Relaxed structures from a DFT study of these cases:
- N in place of one Cu atom in the top plane of the Cu(100) surface
- N in place of one Cu atom 1.8 Å below the Cu(100) surface
- N in place of one Cu atom 3.6 Å below the Cu(100) surface
- N in place of one Cu atom 5.4 Å below the Cu(100) surface

They can include metastable forms, forms that only their symmetry keeps from distorting, and reference structures, such as a clean host or a free molecule. Many lattices were held, and may come from another functional. Learned potentials proposed many of the starting structures, and made any amorphous part.

A slab (62 Cu and 1 N atoms), relaxed in rev-vdW-DF2 with the first 18 atoms held:
63
Lattice="7.6515 0 0 0 7.6515 0 0 0 24.3" pbc="T T F"
Cu 1.275 1.275 5.5
Cu 3.826 1.275 5.5
Cu 6.376 1.275 5.5
Cu 1.275 3.826 5.5
Cu 3.826 3.826 5.5
Cu 6.376 3.826 5.5
Cu 1.275 6.376 5.5
Cu 3.826 6.376 5.5
Cu 6.376 6.376 5.5
Cu 0 0 7.303
Cu 2.55 0 7.303
Cu 5.101 0 7.303
Cu 0 2.55 7.303
Cu 2.55 2.55 7.303
Cu 5.101 2.55 7.303
Cu 0 5.101 7.303
Cu 2.55 5.101 7.303
Cu 5.101 5.101 7.303
Cu 1.274 1.274 9.116
Cu 3.826 1.28 9.115
Cu 6.377 1.275 9.12
Cu 1.28 3.826 9.115
Cu 3.826 3.826 9.117
Cu 6.373 3.825 9.117
Cu 1.275 6.378 9.12
Cu 3.825 6.374 9.117
Cu 6.376 6.376 9.114
Cu 2.553 0.003 10.93
Cu 5.097 0 10.923
Cu 2.55 2.55 10.918
Cu 0.003 2.554 10.93
Cu 5.105 2.551 10.93
Cu 2.551 5.105 10.93
Cu 5.104 5.105 10.924
Cu 7.651 5.097 10.923
Cu 7.649 7.649 10.931
Cu 1.267 1.268 12.738
Cu 3.829 1.283 12.731
Cu 6.38 1.268 12.742
Cu 1.283 3.829 12.731
Cu 3.832 3.833 12.733
Cu 6.379 3.824 12.742
Cu 1.268 6.381 12.742
Cu 3.824 6.38 12.742
Cu 6.376 6.377 12.739
Cu 2.548 0.013 14.539
Cu 0.013 2.548 14.538
Cu 2.56 2.56 14.52
Cu 5.114 2.555 14.55
Cu 7.642 5.096 14.542
Cu 5.096 7.643 14.543
Cu 2.554 5.114 14.55
Cu 5.119 5.121 14.555
Cu 7.612 7.612 14.59
Cu 3.849 1.302 16.283
Cu 1.301 3.847 16.282
Cu 3.827 3.828 16.291
Cu 6.379 3.81 16.276
Cu 3.808 6.38 16.276
Cu 6.327 1.274 16.378
Cu 1.378 1.376 16.382
Cu 1.272 6.325 16.378
N 0.067 0.067 16.609

A slab (62 Cu and 1 N atoms), relaxed in rev-vdW-DF2 with the first 18 atoms held:
63
Lattice="7.6515 0 0 0 7.6515 0 0 0 24.3" pbc="T T F"
Cu 1.275 1.275 5.5
Cu 3.826 1.275 5.5
Cu 6.376 1.275 5.5
Cu 1.275 3.826 5.5
Cu 3.826 3.826 5.5
Cu 6.376 3.826 5.5
Cu 1.275 6.376 5.5
Cu 3.826 6.376 5.5
Cu 6.376 6.376 5.5
Cu 0 0 7.303
Cu 2.55 0 7.303
Cu 5.101 0 7.303
Cu 0 2.55 7.303
Cu 2.55 2.55 7.303
Cu 5.101 2.55 7.303
Cu 0 5.101 7.303
Cu 2.55 5.101 7.303
Cu 5.101 5.101 7.303
Cu 1.274 1.274 9.113
Cu 3.826 1.278 9.114
Cu 6.377 1.274 9.113
Cu 1.278 3.826 9.114
Cu 3.826 3.826 9.106
Cu 6.373 3.826 9.114
Cu 1.274 6.377 9.113
Cu 3.826 6.373 9.114
Cu 6.377 6.377 9.113
Cu 0 0 10.932
Cu 2.55 0 10.92
Cu 5.101 0 10.92
Cu 0 2.55 10.92
Cu 2.551 2.551 10.917
Cu 5.1 2.551 10.917
Cu 0 5.101 10.92
Cu 2.551 5.1 10.917
Cu 5.1 5.1 10.917
Cu 1.265 1.265 12.724
Cu 3.826 1.272 12.723
Cu 6.386 1.266 12.724
Cu 1.272 3.826 12.723
Cu 3.826 3.826 12.722
Cu 6.38 3.826 12.723
Cu 1.266 6.386 12.724
Cu 3.826 6.38 12.723
Cu 6.386 6.386 12.724
Cu 2.523 0 14.499
Cu 5.128 0 14.499
Cu 0 2.524 14.499
Cu 2.542 2.542 14.513
Cu 5.11 2.542 14.513
Cu 0 5.128 14.499
Cu 2.542 5.11 14.513
Cu 5.11 5.11 14.513
Cu 3.826 1.281 16.233
Cu 1.281 3.826 16.233
Cu 3.826 3.826 16.248
Cu 6.371 3.826 16.233
Cu 3.826 6.371 16.233
Cu 1.276 1.276 16.279
Cu 6.376 1.276 16.279
Cu 1.276 6.376 16.279
Cu 6.376 6.376 16.278
N 0 0 16.843

A slab (62 Cu and 1 N atoms), relaxed in rev-vdW-DF2 with the first 18 atoms held:
63
Lattice="7.6515 0 0 0 7.6515 0 0 0 24.3" pbc="T T F"
Cu 1.275 1.275 5.5
Cu 3.826 1.275 5.5
Cu 6.376 1.275 5.5
Cu 1.275 3.826 5.5
Cu 3.826 3.826 5.5
Cu 6.376 3.826 5.5
Cu 1.275 6.376 5.5
Cu 3.826 6.376 5.5
Cu 6.376 6.376 5.5
Cu 0 0 7.303
Cu 2.55 0 7.303
Cu 5.101 0 7.303
Cu 0 2.55 7.303
Cu 2.55 2.55 7.303
Cu 5.101 2.55 7.303
Cu 0 5.101 7.303
Cu 2.55 5.101 7.303
Cu 5.101 5.101 7.303
Cu 1.283 1.268 9.111
Cu 3.822 1.278 9.119
Cu 6.37 1.266 9.112
Cu 1.285 3.833 9.112
Cu 3.83 3.83 9.118
Cu 6.376 3.827 9.112
Cu 1.274 6.381 9.119
Cu 3.824 6.378 9.114
Cu 6.372 6.373 9.117
Cu 2.532 0.02 10.945
Cu 0.022 2.53 10.858
Cu 5.086 2.542 10.933
Cu 2.571 2.554 10.935
Cu 0.01 5.118 10.932
Cu 2.562 5.127 10.934
Cu 5.102 5.102 10.931
Cu 5.076 7.641 10.935
Cu 7.649 7.631 10.935
Cu 6.335 1.183 12.767
Cu 3.78 1.273 12.756
N 0.107 2.447 12.764
Cu 3.85 3.84 12.757
Cu 6.358 3.849 12.768
Cu 1.372 3.87 12.766
Cu 1.28 6.425 12.757
Cu 3.81 6.392 12.757
Cu 6.364 6.356 12.756
Cu 2.534 0.019 14.569
Cu 5.081 2.543 14.591
Cu 2.581 2.555 14.59
Cu 0.01 5.123 14.591
Cu 2.565 5.13 14.584
Cu 5.1 5.105 14.587
Cu 5.073 7.637 14.585
Cu 7.648 7.622 14.591
Cu 0.032 2.522 14.675
Cu 3.822 1.272 16.349
Cu 6.363 1.253 16.346
Cu 1.299 3.842 16.346
Cu 6.381 3.821 16.34
Cu 1.282 6.381 16.35
Cu 1.293 1.259 16.352
Cu 3.836 3.845 16.35
Cu 3.817 6.385 16.358
Cu 6.36 6.368 16.352

A slab (62 Cu and 1 N atoms), relaxed in rev-vdW-DF2 with the first 18 atoms held:
63
Lattice="7.6515 0 0 0 7.6515 0 0 0 24.3" pbc="T T F"
Cu 1.275 1.275 5.5
Cu 3.826 1.275 5.5
Cu 6.376 1.275 5.5
Cu 1.275 3.826 5.5
Cu 3.826 3.826 5.5
Cu 6.376 3.826 5.5
Cu 1.275 6.376 5.5
Cu 3.826 6.376 5.5
Cu 6.376 6.376 5.5
Cu 0 0 7.303
Cu 2.55 0 7.303
Cu 5.101 0 7.303
Cu 0 2.55 7.303
Cu 2.55 2.55 7.303
Cu 5.101 2.55 7.303
Cu 0 5.101 7.303
Cu 2.55 5.101 7.303
Cu 5.101 5.101 7.303
Cu 1.277 1.277 9.094
Cu 3.844 1.276 9.113
Cu 6.361 1.276 9.113
Cu 1.276 3.844 9.113
Cu 3.834 3.834 9.113
Cu 6.37 3.833 9.113
Cu 1.276 6.361 9.113
Cu 3.833 6.37 9.113
Cu 6.37 6.37 9.113
Cu 5.104 2.561 10.945
Cu 2.561 5.104 10.945
Cu 5.102 5.102 10.941
Cu 7.642 5.104 10.945
Cu 5.104 7.642 10.945
Cu 2.619 2.619 10.97
Cu 7.589 2.62 10.969
Cu 2.619 7.589 10.969
Cu 7.588 7.588 10.968
N 1.277 1.278 11.102
Cu 3.834 1.277 12.771
Cu 6.374 1.277 12.771
Cu 1.277 3.834 12.771
Cu 3.837 3.837 12.773
Cu 6.369 3.836 12.773
Cu 1.277 6.375 12.771
Cu 3.836 6.37 12.773
Cu 6.37 6.37 12.773
Cu 0.014 0.014 14.54
Cu 2.541 0.014 14.539
Cu 0.014 2.542 14.539
Cu 2.541 2.541 14.539
Cu 5.104 0.003 14.568
Cu 5.103 2.55 14.566
Cu 0.003 5.104 14.568
Cu 2.55 5.103 14.566
Cu 5.102 5.103 14.577
Cu 1.278 1.278 16.281
Cu 3.823 1.277 16.307
Cu 6.381 1.277 16.306
Cu 1.277 3.823 16.307
Cu 3.82 3.82 16.316
Cu 6.382 3.821 16.316
Cu 1.277 6.382 16.306
Cu 3.821 6.382 16.316
Cu 6.383 6.383 16.317

A slab (62 Cu and 1 N atoms), relaxed in rev-vdW-DF2 with the first 18 atoms held:
63
Lattice="7.6515 0 0 0 7.6515 0 0 0 24.3" pbc="T T F"
Cu 1.275 1.275 5.5
Cu 3.826 1.275 5.5
Cu 6.376 1.275 5.5
Cu 1.275 3.826 5.5
Cu 3.826 3.826 5.5
Cu 6.376 3.826 5.5
Cu 1.275 6.376 5.5
Cu 3.826 6.376 5.5
Cu 6.376 6.376 5.5
Cu 0 0 7.303
Cu 2.55 0 7.303
Cu 5.101 0 7.303
Cu 0 2.55 7.303
Cu 2.55 2.55 7.303
Cu 5.101 2.55 7.303
Cu 0 5.101 7.303
Cu 2.55 5.101 7.303
Cu 5.101 5.101 7.303
Cu 1.263 1.263 9.121
Cu 3.826 1.268 9.108
Cu 6.389 1.263 9.121
Cu 1.268 3.826 9.108
Cu 3.826 3.826 9.097
Cu 6.383 3.826 9.108
Cu 1.263 6.389 9.121
Cu 3.826 6.383 9.108
Cu 6.389 6.389 9.121
Cu 2.545 0 10.9
Cu 5.106 0 10.9
Cu 0 2.545 10.9
Cu 2.557 2.558 10.893
Cu 5.094 2.558 10.893
Cu 0 5.106 10.9
Cu 2.557 5.094 10.893
Cu 5.094 5.094 10.893
N 0 0 12.631
Cu 1.341 1.342 12.711
Cu 3.826 1.288 12.72
Cu 6.31 1.342 12.71
Cu 1.288 3.826 12.72
Cu 3.826 3.826 12.724
Cu 6.363 3.826 12.72
Cu 1.341 6.311 12.71
Cu 6.31 6.311 12.71
Cu 3.825 6.364 12.72
Cu 0 0 14.617
Cu 2.575 0 14.562
Cu 5.076 0 14.562
Cu 0 2.576 14.562
Cu 2.56 2.561 14.562
Cu 5.091 2.561 14.562
Cu 0 5.076 14.562
Cu 2.56 5.091 14.562
Cu 5.091 5.092 14.562
Cu 1.284 1.284 16.314
Cu 3.826 1.285 16.325
Cu 6.367 1.284 16.314
Cu 1.285 3.826 16.325
Cu 3.826 3.826 16.333
Cu 6.366 3.826 16.325
Cu 1.284 6.368 16.314
Cu 3.825 6.367 16.325
Cu 6.367 6.368 16.314

A slab (62 Cu and 1 N atoms), relaxed in rev-vdW-DF2 with the first 18 atoms held:
63
Lattice="7.6515 0 0 0 7.6515 0 0 0 24.3" pbc="T T F"
Cu 1.275 1.275 5.5
Cu 3.826 1.275 5.5
Cu 6.376 1.275 5.5
Cu 1.275 3.826 5.5
Cu 3.826 3.826 5.5
Cu 6.376 3.826 5.5
Cu 1.275 6.376 5.5
Cu 3.826 6.376 5.5
Cu 6.376 6.376 5.5
Cu 0 0 7.303
Cu 2.55 0 7.303
Cu 5.101 0 7.303
Cu 0 2.55 7.303
Cu 2.55 2.55 7.303
Cu 5.101 2.55 7.303
Cu 0 5.101 7.303
Cu 2.55 5.101 7.303
Cu 5.101 5.101 7.303
Cu 3.826 1.285 9.141
Cu 1.285 3.826 9.141
Cu 3.826 3.826 9.133
Cu 6.367 3.826 9.141
Cu 3.826 6.367 9.141
Cu 1.343 1.343 9.166
Cu 6.31 1.344 9.165
Cu 1.343 6.309 9.166
Cu 6.309 6.309 9.164
N 0 0 9.297
Cu 2.551 0 10.971
Cu 5.104 0.001 10.971
Cu 0.001 2.55 10.971
Cu 2.561 2.561 10.977
Cu 5.092 2.561 10.977
Cu 0 5.103 10.971
Cu 2.561 5.091 10.977
Cu 5.092 5.092 10.977
Cu 1.264 1.264 12.75
Cu 1.264 6.389 12.75
Cu 3.827 1.268 12.771
Cu 6.389 1.265 12.75
Cu 1.268 3.826 12.771
Cu 3.826 3.826 12.782
Cu 6.384 3.827 12.771
Cu 3.827 6.384 12.771
Cu 6.389 6.389 12.75
Cu 0.001 0.001 14.568
Cu 2.545 0.001 14.579
Cu 5.107 0.001 14.579
Cu 0.001 2.546 14.579
Cu 2.551 2.551 14.581
Cu 5.102 2.551 14.581
Cu 0.001 5.108 14.579
Cu 2.551 5.102 14.581
Cu 5.102 5.102 14.581
Cu 1.276 1.277 16.344
Cu 3.827 1.278 16.334
Cu 6.377 1.277 16.344
Cu 1.278 3.827 16.334
Cu 6.375 3.827 16.334
Cu 1.277 6.377 16.344
Cu 3.827 6.376 16.334
Cu 6.376 6.377 16.344
Cu 3.827 3.827 16.351
